Relaxed structures from a DFT study of one Pd atom on free-standing pristine monolayer h-BN, at 2% biaxial tension

They can include metastable forms and reference structures, such as a clean host or a free molecule. Learned potentials proposed many of the starting structures, and made any amorphous part.

A slab (B36N36Pd), relaxed in r2SCAN+rVV10:
73
Lattice="15.2964 0 0 -7.6482 13.247 0 0 0 14" pbc="T T F"
N 14.022 0.737 5.947
N 1.285 0.734 5.983
N 3.828 0.736 5.978
N 6.373 0.736 5.983
N 8.919 0.736 5.984
N 11.462 0.733 5.988
B 0.015 1.481 6.026
B 2.554 1.472 5.98
B 5.1 1.472 5.981
B 7.647 1.472 5.984
B 10.193 1.472 5.988
B 12.731 1.481 6.031
N 2.551 2.945 5.982
N 5.099 2.944 5.982
N 7.647 2.944 5.987
N 10.196 2.945 5.993
N 0.003 2.954 5.985
N 12.744 2.954 5.99
B -1.275 3.686 5.985
B 1.277 3.684 5.981
B 3.825 3.68 5.981
B 6.373 3.68 5.985
B 8.922 3.68 5.99
B 11.47 3.684 5.991
N -1.275 5.156 5.983
N 1.276 5.155 5.98
N 3.824 5.152 5.981
N 6.373 5.152 5.987
N 8.922 5.152 5.991
N 11.471 5.155 5.989
B -2.55 5.89 5.987
B 0 5.89 5.982
B 2.55 5.889 5.98
B 5.099 5.888 5.984
B 7.648 5.888 5.989
B 10.197 5.889 5.99
N -2.549 7.361 5.988
N 0 7.361 5.984
N 2.549 7.36 5.981
N 5.098 7.359 5.985
N 7.648 7.359 5.989
N 10.198 7.36 5.989
B -3.824 8.096 5.987
B -1.275 8.096 5.986
B 1.274 8.096 5.983
B 3.823 8.095 5.982
B 6.373 8.095 5.988
B 8.923 8.094 5.987
N -3.823 9.567 5.985
N -1.275 9.568 5.986
N 1.273 9.567 5.983
N 3.821 9.565 5.982
N 6.373 9.566 5.989
N 8.925 9.565 5.984
B -5.097 10.302 5.982
B -2.549 10.303 5.985
B -0.001 10.303 5.984
B 2.547 10.302 5.981
B 5.096 10.3 5.985
B 7.651 10.3 5.986
N -5.095 11.773 5.978
N -2.548 11.775 5.983
N -0.001 11.775 5.983
N 2.545 11.773 5.98
N 5.091 11.768 5.987
N 7.656 11.768 5.986
B -6.368 12.508 5.98
B -3.822 12.511 5.979
B -1.275 12.511 5.983
B 1.272 12.511 5.982
B 3.819 12.508 5.983
B 6.373 12.494 6.029
Pd 14.011 0.729 8.053

A slab (B36N36Pd), relaxed in r2SCAN+rVV10:
73
Lattice="15.2964 0 0 -7.6482 13.247 0 0 0 14" pbc="T T F"
N 7.647 11.795 5.947
N 1.276 0.767 5.987
N 3.825 0.757 5.985
N 6.373 0.756 5.98
N 8.921 0.756 5.98
N 11.469 0.757 5.985
N 14.018 0.767 5.987
B -0.001 1.498 5.982
B 2.55 1.496 5.983
B 5.098 1.492 5.981
B 7.647 1.492 5.98
B 10.196 1.492 5.981
B 12.744 1.496 5.983
N -0.001 2.968 5.976
N 2.549 2.967 5.978
N 5.098 2.964 5.98
N 7.647 2.964 5.98
N 10.196 2.964 5.98
N 12.745 2.967 5.978
B -1.277 3.702 5.976
B 1.274 3.702 5.976
B 3.824 3.701 5.978
B 6.372 3.7 5.98
B 8.921 3.7 5.98
B 11.47 3.701 5.978
N -1.276 5.173 5.976
N 1.273 5.173 5.976
N 3.823 5.172 5.977
N 6.372 5.171 5.98
N 8.922 5.171 5.98
N 11.471 5.172 5.977
B -2.55 5.908 5.976
B -0.001 5.908 5.975
B 2.548 5.908 5.976
B 5.097 5.907 5.978
B 7.647 5.907 5.981
B 10.197 5.907 5.978
N -2.549 7.379 5.975
N -0.001 7.38 5.975
N 2.547 7.379 5.975
N 5.095 7.377 5.977
N 7.647 7.378 5.984
N 10.199 7.377 5.977
B -3.824 8.114 5.975
B -1.275 8.115 5.974
B 1.273 8.115 5.974
B 3.821 8.114 5.975
B 6.369 8.112 5.981
B 8.924 8.112 5.981
N -3.822 9.585 5.974
N -1.275 9.587 5.975
N 1.272 9.587 5.975
N 3.819 9.585 5.974
N 6.364 9.58 5.985
N 8.929 9.58 5.985
B -5.095 10.32 5.98
B -2.548 10.323 5.975
B -0.001 10.323 5.975
B 2.546 10.323 5.975
B 5.092 10.32 5.98
B 7.647 10.306 6.029
N -5.09 11.793 5.985
N -2.547 11.795 5.977
N -0.001 11.795 5.977
N 2.545 11.795 5.978
N 5.087 11.793 5.986
B -6.359 12.54 6.029
B -3.821 12.531 5.982
B -1.275 12.531 5.978
B 1.272 12.531 5.978
B 3.818 12.531 5.982
B 6.357 12.54 6.03
Pd 7.646 11.792 8.053

A slab (B36N36Pd), relaxed in r2SCAN+rVV10:
73
Lattice="15.2964 0 0 -7.6482 13.247 0 0 0 14" pbc="T T F"
N -0.001 2.923 5.947
N 1.281 0.708 5.984
N 3.827 0.714 5.973
N 6.373 0.715 5.974
N 8.92 0.715 5.974
N 11.467 0.714 5.973
N 14.013 0.708 5.984
B -0.001 1.434 6.027
B 2.553 1.449 5.98
B 12.74 1.449 5.98
B 5.1 1.451 5.974
B 7.647 1.451 5.975
B 10.194 1.451 5.974
N 2.559 2.921 5.985
N 5.101 2.923 5.977
N 7.647 2.923 5.976
N 10.193 2.923 5.977
N 12.735 2.921 5.985
B -1.292 3.668 6.03
B 1.289 3.668 6.03
B 3.828 3.659 5.982
B 6.374 3.66 5.977
B 8.92 3.66 5.977
B 11.466 3.659 5.981
N -1.279 5.142 5.985
N 1.276 5.142 5.986
N 3.824 5.132 5.984
N 6.373 5.132 5.979
N 8.921 5.131 5.979
N 11.469 5.132 5.984
B -2.553 5.872 5.982
B -0.001 5.873 5.98
B 2.55 5.872 5.982
B 5.098 5.868 5.98
B 7.647 5.867 5.979
B 10.196 5.868 5.98
N -2.552 7.343 5.977
N -0.001 7.343 5.974
N 2.549 7.343 5.977
N 5.098 7.34 5.979
N 7.647 7.339 5.98
N 10.196 7.34 5.979
B -3.826 8.076 5.977
B -1.277 8.077 5.974
B 1.274 8.078 5.974
B 3.823 8.076 5.977
B 6.372 8.075 5.979
B 8.921 8.075 5.979
N -3.825 9.547 5.976
N -1.276 9.548 5.974
N 1.273 9.548 5.974
N 3.822 9.547 5.976
N 6.372 9.546 5.979
N 8.922 9.546 5.979
B -5.099 10.282 5.977
B -2.55 10.283 5.975
B -0.001 10.284 5.974
B 2.548 10.283 5.975
B 5.097 10.282 5.977
B 7.647 10.282 5.98
N -5.098 11.752 5.977
N -2.549 11.754 5.974
N -0.001 11.755 5.974
N 2.547 11.754 5.974
N 5.095 11.752 5.977
N 7.647 11.753 5.983
B -6.372 12.487 5.981
B -3.824 12.489 5.974
B -1.275 12.49 5.974
B 1.273 12.491 5.974
B 3.821 12.489 5.974
B 6.369 12.487 5.981
Pd -0.001 2.938 8.053

A slab (B36N36Pd), relaxed in r2SCAN+rVV10:
73
Lattice="15.2964 0 0 -7.6482 13.247 0 0 0 14" pbc="T T F"
N 1.265 0.741 5.947
N 3.825 0.738 5.986
N 6.367 0.74 5.978
N 8.913 0.741 5.977
N 11.459 0.74 5.977
N 14.001 0.738 5.985
B -0.026 1.486 6.028
B 2.555 1.486 6.03
B 5.094 1.477 5.982
B 7.639 1.477 5.978
B 10.186 1.477 5.978
B 12.732 1.477 5.982
N 5.09 2.95 5.984
N 7.639 2.949 5.98
N 10.187 2.949 5.98
N 12.735 2.95 5.984
N -0.013 2.959 5.985
N 2.542 2.959 5.986
B -1.287 3.689 5.982
B 1.265 3.691 5.98
B 3.816 3.689 5.982
B 6.364 3.685 5.981
B 8.913 3.685 5.98
B 11.462 3.685 5.981
N -1.286 5.16 5.977
N 1.265 5.161 5.975
N 3.815 5.16 5.978
N 6.364 5.157 5.98
N 8.913 5.157 5.98
N 11.462 5.157 5.98
B -2.56 5.894 5.978
B -0.011 5.895 5.975
B 2.54 5.895 5.975
B 5.089 5.894 5.978
B 7.638 5.893 5.98
B 10.187 5.893 5.98
N -2.559 7.365 5.977
N -0.01 7.366 5.975
N 2.539 7.366 5.975
N 5.088 7.365 5.977
N 7.638 7.364 5.98
N 10.188 7.364 5.98
B -3.834 8.099 5.978
B -1.285 8.101 5.976
B 1.265 8.101 5.974
B 3.814 8.101 5.975
B 6.363 8.099 5.978
B 8.913 8.1 5.981
N -3.832 9.57 5.978
N -1.284 9.572 5.975
N 1.265 9.573 5.975
N 3.813 9.572 5.975
N 6.361 9.57 5.977
N 8.913 9.571 5.984
B -5.106 10.305 5.982
B -2.558 10.307 5.975
B -0.009 10.308 5.974
B 2.539 10.308 5.974
B 5.087 10.307 5.975
B 7.635 10.305 5.982
N -5.101 11.773 5.986
N -2.556 11.778 5.975
N -0.009 11.78 5.975
N 2.538 11.78 5.975
N 5.085 11.778 5.974
N 7.63 11.773 5.985
B -6.384 12.499 6.029
B -3.829 12.513 5.98
B -1.282 12.516 5.975
B 1.265 12.516 5.975
B 3.812 12.516 5.975
B 6.358 12.513 5.98
Pd 1.27 0.737 8.053

A slab (B36N36Pd), relaxed in r2SCAN+rVV10:
73
Lattice="15.2964 0 0 -7.6482 13.247 0 0 0 14" pbc="T T F"
Pd 1.255 0.739 5.947
N 3.816 0.735 8.015
N 6.359 0.737 8.023
N 8.904 0.738 8.023
N 11.45 0.737 8.022
N 13.993 0.735 8.014
B -0.034 1.483 7.97
B 2.546 1.483 7.971
B 5.085 1.473 8.018
B 7.631 1.474 8.023
B 10.178 1.474 8.022
B 12.724 1.473 8.018
N 5.082 2.947 8.016
N 7.63 2.946 8.021
N 10.178 2.946 8.021
N 12.727 2.947 8.016
N -0.021 2.956 8.014
N 2.534 2.956 8.015
B -1.295 3.686 8.018
B 1.256 3.688 8.02
B 3.808 3.686 8.019
B 6.356 3.682 8.02
B 8.904 3.682 8.021
B 11.453 3.682 8.019
N -1.294 5.157 8.023
N 1.256 5.158 8.026
N 3.807 5.157 8.023
N 6.355 5.154 8.021
N 8.904 5.154 8.021
N 11.453 5.154 8.021
B -2.569 5.891 8.023
B -0.019 5.892 8.025
B 2.531 5.892 8.025
B 5.081 5.891 8.023
B 7.63 5.889 8.021
B 10.179 5.889 8.021
N -2.568 7.362 8.023
N -0.018 7.363 8.025
N 2.531 7.363 8.025
N 5.08 7.362 8.024
N 7.629 7.361 8.021
N 10.179 7.361 8.021
B -3.842 8.096 8.023
B -1.293 8.098 8.025
B 1.256 8.098 8.026
B 3.805 8.098 8.025
B 6.354 8.096 8.023
B 8.904 8.097 8.02
N -3.84 9.567 8.023
N -1.292 9.569 8.025
N 1.256 9.569 8.026
N 3.804 9.569 8.025
N 6.353 9.567 8.023
N 8.904 9.567 8.016
B -5.114 10.301 8.018
B -2.566 10.304 8.025
B -0.018 10.305 8.026
B 2.53 10.305 8.026
B 5.079 10.304 8.025
B 7.627 10.301 8.018
N -5.11 11.77 8.014
N -2.564 11.775 8.026
N -0.017 11.776 8.025
N 2.53 11.776 8.025
N 5.076 11.775 8.025
N 7.622 11.769 8.014
B -6.392 12.495 7.971
B -3.837 12.51 8.02
B -1.291 12.512 8.025
B 1.256 12.513 8.025
B 3.803 12.512 8.025
B 6.35 12.51 8.019
N 1.256 0.738 8.053
